Relaxed structures from a DFT study of a Si dangling bond (backed by three O) near the interface of SiO2 on Si0.75Ge0.25(110) strained to Si

They can include metastable forms and reference structures, such as a clean host or a free molecule. Learned potentials proposed many of the starting structures, and made any amorphous part.

A periodic cell (Ge24H5O73Si128, net moment 1 μB), relaxed in r2SCAN:
230
Lattice="10.8886 0 0 0 11.5491 0 -0.1192 0.8476 31.2664" pbc="T T T"
Si 1.509 4.101 0.542
Si 1.494 0.327 0.615
Si 7.935 2.162 0.627
Si 7.969 6.08 0.627
Si 1.465 7.904 0.65
Si 2.864 6.042 0.675
Si 2.728 9.886 0.701
Si 6.634 0.217 0.847
Si 2.901 2.207 0.769
Si 6.685 4.136 0.832
Si 6.716 8.039 0.837
Si 8.078 9.939 0.804
Si 0.006 0.306 2.502
Si 9.496 2.205 2.45
Si 0.021 4.123 2.453
Si 9.497 6.027 2.461
Ge 0.017 7.954 2.568
Si 9.542 9.928 2.619
Si 4.03 6.051 2.708
Si 3.99 9.908 2.69
Si 5.35 0.251 2.778
Si 4.046 2.184 2.784
Ge 5.404 4.125 2.805
Ge 5.398 7.998 2.788
Si 1.24 0.273 4.539
Si 8.162 2.196 4.461
Si 1.286 4.161 4.487
Si 8.202 6.046 4.49
Si 6.785 0.292 4.613
Ge 2.615 2.201 4.643
Si 2.669 6.049 4.6
Si 1.3 7.946 4.607
Ge 2.645 9.904 4.632
Ge 8.185 9.906 4.6
Si 6.857 4.131 4.655
Si 6.825 7.948 4.667
Si 10.851 0.247 6.506
Ge 9.466 2.171 6.476
Ge -0.02 4.152 6.491
Si 4.081 6.044 6.502
Si 9.497 6.089 6.463
Si -0.026 7.981 6.547
Si 5.458 0.259 6.557
Ge 4.076 2.209 6.589
Si 5.47 4.145 6.552
Si 5.434 7.973 6.567
Si 4.081 9.9 6.559
Si 9.512 9.891 6.578
Ge 8.124 6.063 8.422
Ge 1.344 0.269 8.469
Si 6.79 0.267 8.487
Si 2.702 2.222 8.53
Si 8.125 2.191 8.465
Si 1.334 4.108 8.478
Si 6.774 4.103 8.491
Ge 2.717 6.051 8.471
Si 1.337 7.996 8.475
Si 6.748 8.006 8.522
Si 2.738 9.875 8.498
Si 8.146 9.899 8.496
Si 9.488 2.188 10.392
Si -0.012 4.087 10.408
Si 4.076 6.086 10.429
Ge 9.542 6.063 10.399
Si 0.017 8.019 10.431
Si 9.513 9.9 10.413
Si -0.034 11.821 10.437
Ge 5.406 11.816 10.444
Si 4.011 2.203 10.465
Ge 5.417 4.125 10.458
Si 5.429 7.987 10.477
Si 4.035 9.864 10.468
Si 8.133 2.193 12.322
Si 2.679 2.188 12.396
Si 1.318 4.102 12.352
Si 6.782 4.095 12.414
Ge 2.677 6.065 12.353
Ge 8.135 6.054 12.386
Si 1.308 8.02 12.408
Si 6.744 7.993 12.435
Si 2.708 9.901 12.418
Ge 8.162 9.899 12.387
Si 1.344 11.806 12.359
Si 6.776 11.835 12.401
Si 4.056 2.172 14.307
Ge 9.52 2.218 14.255
Si 5.426 4.074 14.334
Si 0.009 4.153 14.299
Ge 4.1 6.067 14.334
Si 9.529 6.064 14.312
Si 5.419 11.827 14.325
Si -0.028 7.981 14.357
Si 5.427 8.034 14.396
Si 4.032 9.921 14.39
Si 9.486 9.867 14.377
Ge 0.016 11.782 14.35
Si 1.456 4.1 16.16
Ge 8.08 6.055 16.205
Si 2.777 2.168 16.266
Ge 8.202 2.195 16.276
Si 6.74 4.092 16.273
Si 2.728 6.036 16.268
Si 8.081 9.91 16.266
Si 1.352 11.849 16.341
Si 6.756 11.828 16.258
Ge 1.306 7.973 16.368
Si 6.693 8.02 16.391
Si 2.711 9.924 16.38
Si 0.19 4.196 18.079
Si 9.518 5.942 18.064
Si 4.112 2.181 18.22
Si 9.666 2.327 18.188
Si 5.441 4.11 18.244
Si 4.033 5.993 18.209
Si 9.41 9.97 18.178
Si 5.454 11.8 18.217
Si 10.667 7.976 18.259
Si -0.034 11.812 18.27
Si 5.29 7.947 18.369
Si 4.004 9.975 18.384
H 3.187 2.169 19.394
O 8.624 2.753 19.396
O 8.599 5.507 19.37
O 1.047 4.34 19.499
O 6.438 11.74 19.54
O 6.383 4.11 19.607
O 3.098 6 19.565
O 8.524 10.104 19.569
O 0.857 11.586 19.637
O 6.103 7.679 19.801
O 3.129 10.273 19.763
Si 7.962 4.13 19.948
Si 1.913 5.345 20.438
Si 0.281 7.929 20.541
Si 7.425 10.866 20.471
Si 1.778 10.652 20.591
O 1.009 6.551 21.023
O 1.082 9.258 21.017
H 9.845 7.966 21.19
Si 6.109 8.197 21.328
O 6.644 9.725 21.312
O 8.271 4.13 21.508
O 8.09 11.897 21.522
O 2.518 4.521 21.676
O 4.627 8.223 21.999
O 1.984 11.471 21.958
O 6.988 7.22 22.298
O 3.124 2.112 22.594
O 4.973 3.999 22.587
Si 3.378 3.702 22.744
Si 7.715 0.845 23.015
O 6.622 2.025 23.015
Si 8.741 4.609 22.957
O 9.195 6.172 23.017
Si 2.109 0.99 23.163
O 9.991 3.733 23.455
Si 8.107 7.283 23.487
O 0.733 1.703 23.637
Si 6.101 3.426 23.615
Si 4.449 8.346 23.607
O 8.422 8.878 23.658
O 9.056 1.288 23.772
O 7.391 4.382 23.845
O 7.035 11.18 23.806
O 3.205 9.285 23.982
Si 10.234 2.302 24.179
O 4.129 6.87 24.217
O 5.823 8.939 24.244
O 2.949 4.07 24.273
Si 7.235 9.72 24.417
O 2.703 11.787 24.473
H 0.368 9.231 24.835
O 0.79 10.092 24.832
O 7.829 6.86 25.049
Si 2.39 10.276 24.974
O 5.353 3.281 25.055
Si 3.905 3.811 25.566
O 10.144 2.545 25.787
Si 3.619 6.707 25.751
O 2.015 6.968 25.85
O 7.603 9.908 25.984
O 10.298 7.169 26.115
O 9.083 4.892 26.332
O 4.013 5.245 26.321
Si 8.819 6.487 26.281
O 3.263 2.696 26.524
O 2.866 10.029 26.509
O 4.381 7.858 26.581
Si 0.812 7.043 26.925
Si 9.47 3.445 26.951
Si 6.782 10.904 26.999
O 5.312 10.29 27.197
Si 4.074 9.283 27.285
O 8.13 2.802 27.61
O 8.148 7.049 27.635
O 1.374 1.318 27.788
Si 2.65 2.29 27.949
O 0.877 5.764 27.884
O 1.016 8.313 27.889
O 10.474 3.591 28.216
O 7.475 10.881 28.469
O 9.866 12.04 28.549
O 2.175 3.637 28.721
O 9.688 9.438 28.71
O 3.738 1.491 28.847
Si 0.792 4.47 28.824
O 3.854 8.891 28.845
O 7.384 4.958 28.914
Si 7.455 3.358 28.978
Si 7.431 6.557 28.989
Si 0.541 12.135 28.959
O 5.931 2.846 29.066
O 5.925 7.155 29.077
Si 0.363 9.192 29.058
O 1.116 10.627 29.127
Si 8.941 10.823 29.1
Si 4.769 7.996 29.846
Si 4.805 2.07 29.914
O 8.308 2.914 30.298
O 8.323 6.984 30.288
O 0.663 1.343 30.389
O 0.549 4.877 30.372
O 0.483 8.521 30.521
O 3.787 6.985 30.65
O 8.881 10.914 30.708
O 5.523 0.91 30.78
H 3.557 10.751 30.83
O 4.005 3.059 30.915
O 5.516 9.009 30.859
H 5.591 5.033 30.981

A periodic cell (Ge24H5O73Si128, charge +1), relaxed in r2SCAN:
230
Lattice="10.8886 0 0 0 11.5491 0 -0.1192 0.8476 31.2664" pbc="T T T"
Si 1.496 0.334 0.639
Si 7.933 2.192 0.624
Si 1.503 4.102 0.559
Si 7.96 6.097 0.622
Si 2.86 6.036 0.722
Si 1.493 7.911 0.662
Si 2.739 9.901 0.725
Si 6.639 0.239 0.831
Si 2.899 2.216 0.787
Si 6.674 4.156 0.835
Si 8.068 9.944 0.846
Si 6.706 8.049 0.871
Si 0.001 0.321 2.514
Si 9.49 2.218 2.453
Si 0.015 4.133 2.461
Si 9.493 6.038 2.455
Ge 0.01 7.966 2.557
Si 9.541 9.942 2.644
Si 4.032 6.049 2.74
Si 3.996 9.921 2.71
Si 5.36 0.26 2.772
Si 4.05 2.189 2.795
Ge 5.407 4.13 2.818
Ge 5.387 8.002 2.814
Si 8.162 2.203 4.469
Si 1.28 4.167 4.496
Si 8.201 6.054 4.493
Si 1.237 0.284 4.55
Si 6.785 0.301 4.618
Si 2.659 6.055 4.617
Si 1.295 7.956 4.604
Ge 2.641 9.914 4.643
Ge 8.181 9.915 4.619
Ge 2.614 2.21 4.652
Si 6.861 4.138 4.664
Si 6.825 7.954 4.683
Si 10.848 0.254 6.517
Ge 9.464 2.177 6.485
Ge -0.024 4.157 6.501
Si 4.075 6.051 6.514
Si 9.495 6.095 6.467
Si 10.859 7.988 6.549
Si 5.452 0.266 6.561
Ge 4.073 2.217 6.599
Si 5.466 4.154 6.558
Si 5.428 7.979 6.578
Si 4.077 9.907 6.569
Si 9.51 9.899 6.592
Ge 8.12 6.069 8.427
Ge 1.341 0.275 8.478
Si 6.784 0.272 8.494
Si 2.697 2.228 8.538
Si 8.118 2.196 8.47
Si 1.33 4.114 8.487
Si 6.77 4.11 8.496
Ge 2.71 6.056 8.481
Si 1.333 8.002 8.479
Si 6.745 8.012 8.53
Si 2.732 9.881 8.507
Si 8.139 9.905 8.505
Si 9.482 2.192 10.396
Si -0.019 4.091 10.415
Si 4.07 6.09 10.435
Ge 9.537 6.067 10.405
Si 0.01 8.025 10.434
Si 9.507 9.906 10.421
Si -0.041 11.826 10.443
Si 4.007 2.208 10.472
Ge 5.411 4.131 10.462
Si 5.423 7.992 10.482
Si 4.03 9.868 10.475
Ge 5.399 11.821 10.451
Si 8.125 2.196 12.324
Si 2.673 2.192 12.402
Si 1.311 4.105 12.358
Si 6.776 4.098 12.416
Ge 2.668 6.069 12.355
Ge 8.128 6.057 12.392
Si 1.301 8.025 12.411
Si 6.739 7.997 12.438
Si 2.7 9.905 12.423
Ge 8.154 9.904 12.392
Si 1.338 11.811 12.365
Si 6.768 11.839 12.41
Si 4.049 2.175 14.314
Ge 9.511 2.22 14.256
Si 5.418 4.076 14.335
Si -0.001 4.154 14.304
Ge 4.093 6.07 14.331
Si 9.522 6.066 14.319
Si 5.413 11.83 14.337
Si -0.039 7.985 14.358
Si 5.418 8.037 14.395
Si 4.025 9.925 14.395
Si 9.478 9.872 14.38
Ge 0.007 11.787 14.353
Si 1.447 4.099 16.164
Ge 8.073 6.056 16.214
Si 2.767 2.168 16.272
Ge 8.193 2.197 16.276
Si 6.731 4.095 16.273
Si 2.716 6.037 16.259
Si 8.073 9.915 16.268
Si 6.746 11.831 16.276
Si 1.339 11.851 16.345
Ge 1.299 7.976 16.364
Si 6.689 8.024 16.385
Si 2.699 9.928 16.381
Si 0.184 4.195 18.085
Si 9.511 5.939 18.075
Si 4.1 2.184 18.228
Si 9.658 2.326 18.184
Si 5.425 4.115 18.236
Si 4.023 6.002 18.192
Si 9.399 9.967 18.181
Si 5.44 11.801 18.238
Si 5.276 7.957 18.345
Si 10.661 7.976 18.257
Si -0.047 11.812 18.274
Si 3.984 9.979 18.386
H 3.175 2.178 19.403
O 8.606 2.742 19.391
O 8.6 5.499 19.391
O 1.045 4.342 19.506
O 3.083 6.031 19.548
O 6.367 4.117 19.602
O 8.505 10.088 19.575
O 6.411 11.725 19.58
O 0.838 11.587 19.653
O 6.09 7.694 19.785
O 3.104 10.251 19.777
Si 7.945 4.119 19.936
Si 1.914 5.36 20.425
Si 0.269 7.924 20.534
Si 7.415 10.847 20.482
Si 1.754 10.643 20.594
O 1.007 6.555 21.031
O 1.044 9.261 21.052
H 9.829 7.949 21.179
Si 6.101 8.183 21.311
O 6.651 9.707 21.358
O 8.232 4.093 21.507
O 8.094 11.857 21.553
O 2.554 4.548 21.659
O 4.629 8.221 22.012
O 1.951 11.45 21.983
O 6.968 7.184 22.278
O 3.128 2.115 22.528
O 5.004 3.985 22.582
Si 3.402 3.702 22.705
Si 8.747 4.578 22.931
Si 7.749 0.842 23.031
O 6.638 1.998 23.042
O 9.206 6.14 22.981
Si 2.13 1.008 23.141
O 10.019 3.726 23.415
Si 8.12 7.248 23.424
O 8.453 8.854 23.542
Si 6.122 3.413 23.618
Si 4.461 8.334 23.613
O 0.767 1.706 23.679
O 9.098 1.283 23.774
O 7.421 4.355 23.862
O 7.105 11.19 23.899
O 3.256 9.305 24.023
Si 10.26 2.321 24.179
O 2.965 4.037 24.241
O 4.129 6.867 24.227
H 0.46 9.668 24.201
O 5.85 8.923 24.264
Si 7.276 9.672 24.308
O 2.767 11.817 24.444
O 7.828 6.891 25.002
O 0.876 9.982 25.008
Si 2.457 10.327 24.99
O 5.367 3.26 25.055
Si 3.906 3.771 25.541
Si 3.531 6.638 25.718
O 10.127 2.608 25.778
O 1.925 6.855 25.763
O 7.773 9.747 25.902
O 10.233 7.231 26.172
O 3.984 5.204 26.3
Si 8.769 6.535 26.278
O 9.031 4.948 26.379
O 3.261 2.657 26.496
O 2.968 10.169 26.534
O 4.198 7.786 26.634
Si 0.785 7.064 26.889
Si 9.451 3.489 26.956
O 5.419 9.999 27.173
Si 6.958 10.036 27.194
Si 3.977 9.21 27.326
O 8.118 2.821 27.608
O 8.003 7.17 27.581
O 1.354 1.356 27.785
O 1.135 8.355 27.802
Si 2.642 2.318 27.935
O 0.822 5.835 27.918
O 10.465 3.628 28.211
O 7.579 10.698 28.455
O 9.88 12.01 28.579
O 2.173 3.691 28.663
O 9.791 9.39 28.71
O 3.723 1.519 28.843
Si 0.783 4.51 28.821
O 7.356 5.004 28.841
O 3.817 8.941 28.902
O 5.906 2.891 29.048
Si 7.43 3.4 28.964
Si 7.373 6.594 28.974
Si 0.492 9.182 29.022
Si 0.569 12.151 28.969
O 5.876 7.224 29.052
O 1.174 10.648 29.096
Si 9.058 10.754 29.163
Si 4.795 2.099 29.909
Si 4.736 8.022 29.899
O 8.289 2.978 30.281
O 8.276 7.023 30.256
O 0.671 1.341 30.4
O 0.558 4.88 30.377
O 0.614 8.497 30.469
O 5.545 0.934 30.744
O 3.779 6.993 30.683
O 8.889 10.848 30.737
O 3.994 3.072 30.917
O 5.518 9.04 30.87
H 3.564 10.782 30.85
H 5.594 5.05 30.97

A periodic cell (Ge24H5O73Si128, charge +1), relaxed in r2SCAN:
230
Lattice="10.8886 0 0 0 11.5491 0 -0.1192 0.8476 31.2664" pbc="T T T"
Si 1.459 0.341 0.621
Si 7.93 2.248 0.593
Si 1.488 4.124 0.57
Si 7.957 6.136 0.643
Si 1.542 7.935 0.694
Si 2.754 9.941 0.735
Si 6.665 0.271 0.756
Si 2.869 2.228 0.769
Si 6.668 4.197 0.843
Si 2.857 6.043 0.777
Si 8.078 9.948 0.81
Si 6.696 8.079 0.922
Si 9.483 2.246 2.438
Si -0.005 0.348 2.515
Si 0.008 4.155 2.468
Si 9.5 6.069 2.461
Ge -0.001 8.01 2.541
Si 9.524 9.979 2.635
Si 5.393 0.279 2.727
Si 4.01 9.954 2.714
Si 4.044 2.187 2.77
Ge 5.4 4.133 2.824
Si 4.043 6.054 2.771
Ge 5.377 8.017 2.853
Si 8.165 2.221 4.464
Si 1.281 4.182 4.497
Si 8.195 6.075 4.494
Si 1.232 0.308 4.55
Si 6.782 0.326 4.604
Ge 2.621 2.225 4.643
Si 2.649 6.076 4.625
Si 1.293 7.985 4.59
Ge 2.643 9.943 4.64
Ge 8.176 9.94 4.617
Si 6.863 4.151 4.663
Si 6.826 7.978 4.704
Si 10.848 0.273 6.519
Ge 9.462 2.194 6.484
Ge -0.025 4.171 6.501
Si 4.069 6.071 6.518
Si 9.497 6.113 6.465
Si 10.859 8.01 6.539
Si 5.449 0.287 6.551
Ge 4.07 2.237 6.595
Si 5.462 4.173 6.554
Si 5.423 7.999 6.59
Si 4.073 9.928 6.571
Si 9.508 9.919 6.589
Ge 8.119 6.087 8.425
Ge 1.338 0.292 8.481
Si 6.779 0.289 8.487
Si 2.693 2.245 8.536
Si 8.113 2.213 8.467
Si 1.325 4.13 8.488
Si 6.767 4.129 8.492
Ge 2.704 6.074 8.482
Si 1.327 8.021 8.474
Si 6.742 8.029 8.537
Si 2.728 9.899 8.508
Si 8.136 9.923 8.503
Ge 5.393 0.286 10.448
Si 10.842 0.293 10.444
Si 9.475 2.207 10.396
Si -0.026 4.105 10.415
Si 4.064 6.106 10.433
Ge 9.533 6.083 10.407
Si 0.004 8.042 10.431
Si 9.501 9.923 10.42
Si 4.003 2.223 10.47
Ge 5.406 4.147 10.456
Si 5.418 8.007 10.486
Si 4.024 9.883 10.477
Si 8.117 2.208 12.324
Ge 2.659 6.082 12.349
Si 2.667 2.204 12.399
Si 1.304 4.117 12.358
Si 6.769 4.112 12.41
Ge 8.122 6.071 12.395
Si 1.294 8.039 12.41
Si 6.732 8.011 12.44
Si 2.694 9.919 12.427
Ge 8.147 9.918 12.392
Si 1.331 11.825 12.367
Si 6.76 11.852 12.41
Si 4.04 2.183 14.312
Ge 9.5 2.23 14.259
Si 5.407 4.086 14.323
Si -0.011 4.162 14.303
Ge 4.085 6.081 14.321
Si 9.515 6.078 14.324
Si 5.407 11.84 14.341
Si -0.047 7.999 14.357
Si 5.41 8.049 14.394
Si 4.016 9.936 14.401
Si 9.47 9.885 14.381
Ge -0.001 11.798 14.355
Si 1.434 4.104 16.162
Si 2.697 6.046 16.238
Ge 8.064 6.063 16.22
Si 2.756 2.172 16.27
Ge 8.184 2.206 16.282
Si 6.72 4.103 16.258
Si 8.07 9.925 16.274
Si 6.738 11.838 16.285
Ge 1.287 7.988 16.365
Si 6.685 8.036 16.381
Si 2.691 9.941 16.391
Si 1.325 11.858 16.351
Si 0.178 4.194 18.089
Si 9.5 5.935 18.084
Si 4.089 2.19 18.224
Si 9.647 2.329 18.196
Si 5.399 4.128 18.208
Si 4.005 6.02 18.16
Si 9.39 9.967 18.196
Si 5.262 7.968 18.328
Si 10.65 7.972 18.26
Si -0.056 11.813 18.288
Si 5.442 11.812 18.258
Si 3.977 9.994 18.4
H 3.164 2.192 19.398
O 8.597 2.748 19.405
O 8.6 5.496 19.409
O 1.052 4.336 19.502
O 3.054 6.071 19.505
O 6.345 4.13 19.566
O 8.495 10.088 19.588
O 6.418 11.741 19.596
O 0.834 11.587 19.664
O 6.066 7.678 19.765
O 3.102 10.261 19.795
Si 7.914 4.122 19.932
Si 1.924 5.365 20.406
Si 0.264 7.906 20.535
Si 7.403 10.839 20.503
Si 1.742 10.635 20.609
O 1.005 6.538 21.035
O 1.038 9.245 21.041
H 9.824 7.924 21.179
Si 6.087 8.159 21.294
O 6.613 9.691 21.339
O 8.122 4.089 21.515
O 2.627 4.564 21.611
O 8.086 11.815 21.602
O 4.637 8.16 22.033
O 1.909 11.421 22.015
O 6.985 7.137 22.21
O 3.095 2.099 22.438
O 5.035 3.916 22.59
Si 3.424 3.669 22.657
Si 8.717 4.526 22.921
O 9.198 6.081 22.983
Si 7.768 0.776 23.099
Si 2.142 1.003 23.14
O 6.644 1.921 23.118
O 10.015 3.667 23.316
Si 8.129 7.228 23.351
O 8.486 8.814 23.46
Si 4.504 8.308 23.636
O 0.794 1.692 23.741
Si 6.125 3.345 23.66
O 9.128 1.242 23.815
O 7.437 4.278 23.915
O 3.345 9.339 24.029
O 7.167 11.12 23.98
Si 10.268 2.319 24.172
O 2.948 3.979 24.184
O 4.099 6.866 24.272
O 5.927 8.837 24.252
Si 7.358 9.596 24.36
H 0.562 9.821 24.443
O 2.867 11.858 24.419
O 7.816 6.887 24.956
Si 2.649 10.384 25.048
O 5.328 3.213 25.076
O 1.077 10.019 25.229
Si 3.844 3.702 25.511
O 10.099 2.742 25.745
Si 3.399 6.557 25.7
O 1.776 6.717 25.665
O 7.966 9.518 25.878
Si 8.752 6.638 26.232
O 3.883 5.129 26.272
O 10.177 7.375 26.265
O 3.152 2.605 26.453
O 9.001 5.084 26.477
O 3.327 10.254 26.525
O 3.898 7.631 26.768
Si 0.778 7.091 26.881
Si 9.422 3.569 26.953
O 5.704 9.337 27.1
Si 4.122 9.106 27.328
Si 7.257 9.173 27.256
O 7.81 7.465 27.536
O 8.074 2.906 27.568
O 1.292 8.364 27.739
O 1.263 1.376 27.819
Si 2.566 2.325 27.92
O 0.737 5.895 27.948
O 10.421 3.67 28.218
O 7.656 10.127 28.471
O 2.126 3.726 28.62
O 9.829 11.825 28.566
O 7.366 5.126 28.697
O 9.962 9.216 28.748
O 3.689 1.581 28.824
Si 0.746 4.549 28.824
Si 7.387 3.504 28.913
O 3.864 9.037 28.923
O 5.854 3.037 29.026
Si 7.293 6.67 29.026
Si 0.672 9.147 29.005
Si 0.5 12.098 28.972
O 5.805 7.238 29.125
Si 9.075 10.506 29.147
O 1.242 10.655 29.086
Si 4.771 2.175 29.869
Si 4.685 8.093 29.959
O 8.251 3.126 30.235
O 8.257 7.081 30.246
O 0.565 1.289 30.411
O 0.544 4.903 30.386
O 0.841 8.448 30.438
O 5.563 1.015 30.673
O 3.726 7.044 30.706
O 8.917 10.691 30.726
O 3.968 3.118 30.905
O 5.486 9.066 30.948
H 3.575 10.829 30.858
H 5.609 5.099 30.957

A periodic cell (Ge24H5O73Si128, charge -1), relaxed in r2SCAN:
230
Lattice="10.8886 0 0 0 11.5491 0 -0.1192 0.8476 31.2664" pbc="T T T"
Si 1.504 4.09 0.545
Si 1.491 0.321 0.611
Si 7.933 2.154 0.629
Si 7.962 6.082 0.628
Si 1.462 7.896 0.627
Si 2.858 6.03 0.677
Si 2.724 9.879 0.688
Si 6.635 0.206 0.838
Si 2.899 2.199 0.771
Si 6.687 4.131 0.831
Si 6.706 8.04 0.823
Si 8.086 9.932 0.768
Si 0.001 0.296 2.498
Si 9.493 2.196 2.451
Si 0.013 4.117 2.451
Si 9.493 6.025 2.459
Ge 0.017 7.951 2.554
Si 9.532 9.919 2.602
Si 4.027 6.049 2.71
Si 3.986 9.903 2.68
Si 5.352 0.241 2.772
Si 4.05 2.177 2.782
Ge 5.403 4.122 2.803
Ge 5.398 7.997 2.783
Si 1.235 0.267 4.533
Si 8.159 2.189 4.459
Si 1.284 4.157 4.482
Si 8.2 6.043 4.489
Si 6.784 0.284 4.61
Ge 2.613 2.195 4.637
Si 2.666 6.046 4.6
Si 1.295 7.941 4.598
Ge 2.643 9.899 4.625
Ge 8.186 9.899 4.592
Si 6.855 4.127 4.652
Si 6.821 7.944 4.664
Si 10.85 0.242 6.503
Ge 9.465 2.168 6.474
Ge -0.02 4.149 6.488
Si 5.469 4.142 6.55
Si 4.079 6.041 6.5
Si 9.495 6.086 6.459
Si 10.863 7.977 6.541
Si 5.457 0.254 6.553
Ge 4.074 2.206 6.584
Si 5.432 7.969 6.564
Si 4.079 9.896 6.554
Si 9.51 9.887 6.573
Ge 8.123 6.061 8.418
Ge 1.343 0.266 8.466
Si 6.789 0.264 8.483
Si 2.702 2.22 8.527
Si 8.125 2.188 8.463
Si 1.333 4.105 8.474
Si 6.773 4.101 8.487
Ge 2.716 6.049 8.47
Si 1.336 7.996 8.47
Si 6.747 8.006 8.518
Si 2.738 9.873 8.495
Si 8.147 9.897 8.492
Si 9.489 2.187 10.39
Si -0.012 4.085 10.405
Si 4.077 6.086 10.427
Ge 9.544 6.063 10.395
Si 0.019 8.019 10.428
Si 9.514 9.9 10.408
Si -0.032 11.82 10.434
Ge 5.407 11.815 10.44
Si 4.012 2.201 10.462
Ge 5.417 4.124 10.455
Si 5.43 7.987 10.476
Si 4.035 9.863 10.464
Si 8.136 2.192 12.321
Si 1.319 4.103 12.348
Si 2.681 2.188 12.393
Si 6.784 4.095 12.411
Ge 2.679 6.066 12.351
Ge 8.138 6.055 12.383
Si 1.308 8.02 12.404
Si 6.744 7.994 12.434
Si 2.71 9.9 12.416
Ge 8.165 9.899 12.384
Si 1.345 11.806 12.357
Si 6.777 11.836 12.397
Si 4.059 2.174 14.303
Ge 9.523 2.219 14.255
Si 5.429 4.075 14.331
Si 0.011 4.155 14.296
Ge 4.103 6.069 14.33
Si 9.532 6.066 14.306
Si 5.421 11.827 14.319
Si -0.024 7.984 14.354
Si 5.43 8.037 14.398
Si 4.033 9.922 14.39
Si 9.488 9.868 14.375
Ge 0.02 11.783 14.351
Si 1.459 4.103 16.154
Ge 8.083 6.058 16.199
Si 2.782 2.172 16.263
Ge 8.204 2.196 16.276
Si 6.742 4.095 16.27
Si 2.732 6.038 16.265
Si 8.084 9.912 16.263
Si 6.757 11.829 16.251
Si 1.357 11.852 16.341
Ge 1.31 7.978 16.366
Si 6.695 8.023 16.396
Si 2.719 9.927 16.384
Si 0.192 4.197 18.073
Si 9.522 5.945 18.056
Si 4.117 2.184 18.215
Si 9.668 2.331 18.189
Si 5.444 4.115 18.243
Si 4.036 5.997 18.206
Si 9.417 9.975 18.173
Si 5.461 11.803 18.212
Si 10.67 7.978 18.256
Si -0.028 11.816 18.269
Si 5.296 7.948 18.381
Si 4.011 9.978 18.391
H 3.192 2.17 19.389
O 8.631 2.766 19.396
O 8.598 5.515 19.357
O 1.051 4.339 19.49
O 6.461 11.756 19.518
O 6.388 4.114 19.602
O 3.093 6.005 19.555
O 8.536 10.112 19.563
O 0.863 11.585 19.634
O 6.095 7.668 19.813
O 3.134 10.281 19.766
Si 7.967 4.141 19.951
Si 1.915 5.343 20.434
Si 0.278 7.926 20.541
Si 7.436 10.879 20.466
Si 1.78 10.652 20.596
O 1.006 6.545 21.015
O 1.085 9.253 21.004
H 9.843 7.964 21.189
Si 6.114 8.206 21.341
O 6.637 9.735 21.277
O 8.279 4.155 21.506
O 8.101 11.915 21.506
O 2.528 4.518 21.663
O 4.637 8.231 22.016
O 1.974 11.464 21.963
O 7.011 7.237 22.296
O 3.111 2.106 22.571
O 4.974 3.98 22.575
Si 3.38 3.691 22.736
Si 7.713 0.825 23.018
O 6.629 2.018 23.008
Si 8.737 4.616 22.969
O 9.191 6.177 23.039
Si 2.107 0.987 23.17
O 9.981 3.722 23.453
Si 8.105 7.299 23.514
O 0.73 1.701 23.639
Si 6.1 3.411 23.615
Si 4.465 8.35 23.631
O 8.428 8.88 23.708
O 7.023 11.137 23.738
O 9.057 1.27 23.769
O 7.382 4.376 23.841
O 3.221 9.296 23.992
Si 10.225 2.29 24.181
O 4.116 6.868 24.216
O 2.941 4.057 24.259
O 5.842 8.916 24.264
Si 7.24 9.737 24.489
O 2.721 11.796 24.472
O 0.818 10.125 24.852
O 5.342 3.283 25.047
H 0.357 9.292 24.965
Si 2.421 10.287 24.999
O 7.811 6.838 25.061
Si 3.895 3.801 25.557
O 10.144 2.542 25.786
Si 3.604 6.702 25.751
O 1.997 6.954 25.84
O 7.586 9.983 26.024
O 10.288 7.167 26.114
O 9.09 4.889 26.329
O 3.99 5.232 26.314
Si 8.812 6.483 26.286
O 3.244 2.689 26.511
O 2.906 10.035 26.524
O 4.362 7.833 26.592
Si 0.803 7.049 26.922
Si 9.471 3.443 26.951
Si 6.709 11.142 26.966
Si 4.112 9.271 27.31
O 5.379 10.194 27.306
O 8.137 2.818 27.623
O 8.151 7.036 27.646
O 1.373 1.319 27.794
Si 2.649 2.289 27.943
O 0.874 5.784 27.903
O 1.005 8.333 27.867
O 10.487 3.594 28.209
O 7.448 10.93 28.483
O 9.868 12.049 28.549
O 2.183 3.645 28.712
O 9.682 9.451 28.695
O 3.736 1.499 28.847
Si 0.798 4.474 28.82
O 3.801 8.828 28.856
Si 7.463 3.356 28.988
O 7.402 4.958 28.951
Si 7.433 6.557 28.999
Si 0.349 9.204 29.043
Si 0.533 12.135 28.96
O 5.933 2.868 29.097
O 5.922 7.132 29.099
O 1.116 10.631 29.141
Si 8.904 10.835 29.067
Si 4.752 7.973 29.846
Si 4.804 2.071 29.911
O 8.318 2.906 30.309
O 8.327 6.994 30.298
O 0.667 1.352 30.39
O 0.551 4.865 30.374
O 0.482 8.511 30.503
O 3.796 6.944 30.671
O 8.91 10.904 30.699
O 5.506 0.91 30.79
H 3.557 10.749 30.822
O 3.998 3.056 30.918
O 5.484 8.991 30.869
H 5.586 5.023 30.989
